Relaxed structures: P-3m1 Ta2C(0001) on P63/mmc Ru(0001)

3 cells of Ta2C(0001) on 4 of Ru(0001), with [01-10] along [11-20]; the film is strained by +0.4% and +0.4% in the plane and −0.2% along its normal. The learned potential PET-MAD placed the film on the substrate, for up to three pairs of terminations. DFT then relaxed up to 6 Å on each side of the interface, with the rest of the substrate held and the rest of the film rigid, and the same atoms of each slab alone.

The interface (9 C, 24 Ru and 18 Ta atoms), relaxed in r2SCAN+rVV10:
51
Lattice="5.3983 0 0 -2.6992 4.6751 0 0 0 38.4" pbc="T T F"
Ru 0.001 1.557 6.62
Ru 2.7 1.557 6.62
Ru -1.349 3.895 6.62
Ru 1.35 3.895 6.62
Ru 1.35 0.779 8.672
Ru 4.049 0.779 8.672
Ru 0 3.117 8.672
Ru 2.699 3.117 8.672
Ru -0.001 1.557 10.823
Ru 2.699 1.557 10.823
Ru -1.35 3.895 10.823
Ru 1.349 3.895 10.823
Ru 1.331 0.793 12.947
Ru 4.034 0.774 12.947
Ru 2.7 3.122 12.949
Ru -0.011 3.121 12.965
Ru -0.045 1.554 15.061
Ru 2.693 1.559 15.072
Ru -1.339 3.936 15.06
Ru 1.367 3.865 15.061
Ru 3.935 0.673 17.194
Ru 1.301 0.918 17.195
Ru -0.013 3.117 17.185
Ru 2.825 3.092 17.191
Ta -0.877 1.591 19.47
Ta 1.742 3.121 19.472
Ta -0.892 4.624 19.471
C 2.691 1.556 20.706
C 2.691 4.672 20.722
C -0.008 3.113 20.789
Ta 3.598 0.01 21.973
Ta 0.899 1.547 21.972
Ta 3.58 3.115 21.972
Ta 4.491 1.555 24.408
Ta 1.792 3.114 24.408
Ta -0.907 4.672 24.408
C 2.692 1.556 25.655
C -0.007 3.115 25.655
C 2.692 4.673 25.655
Ta 0.894 1.556 26.902
Ta 3.593 3.114 26.902
Ta 0.894 4.673 26.902
Ta 4.495 1.557 29.317
Ta 1.796 3.115 29.317
Ta -0.903 4.673 29.317
C 2.697 1.558 30.551
C -0.003 3.116 30.551
C 2.697 4.674 30.551
Ta 0.896 1.557 31.809
Ta 3.595 3.115 31.809
Ta 0.896 4.674 31.809

The strained slab of P-3m1 Ta2C(0001) alone (9 C and 18 Ta atoms), relaxed in r2SCAN+rVV10:
27
Lattice="5.3983 0 0 -2.6992 4.6751 0 0 0 25.6" pbc="T T F"
Ta 1.791 0.014 6.647
Ta -0.908 1.573 6.647
Ta 1.791 3.131 6.647
C 5.389 0.014 7.861
C 2.69 1.572 7.861
C -0.009 3.13 7.861
Ta 3.592 0.016 9.101
Ta 0.892 1.575 9.101
Ta -1.807 3.133 9.101
Ta 1.786 0.007 11.554
Ta 4.485 1.565 11.554
Ta 1.786 3.124 11.554
C 5.386 0.008 12.802
C 2.687 1.566 12.802
C -0.013 3.125 12.802
Ta 3.587 0.008 14.049
Ta 0.888 1.566 14.049
Ta 3.587 3.124 14.049
Ta 1.79 0.008 16.463
Ta 4.489 1.567 16.463
Ta 1.79 3.125 16.463
C 5.39 0.009 17.697
C 2.691 1.568 17.697
C -0.008 3.126 17.697
Ta 3.589 0.009 18.955
Ta 0.89 1.567 18.955
Ta 3.589 3.125 18.955
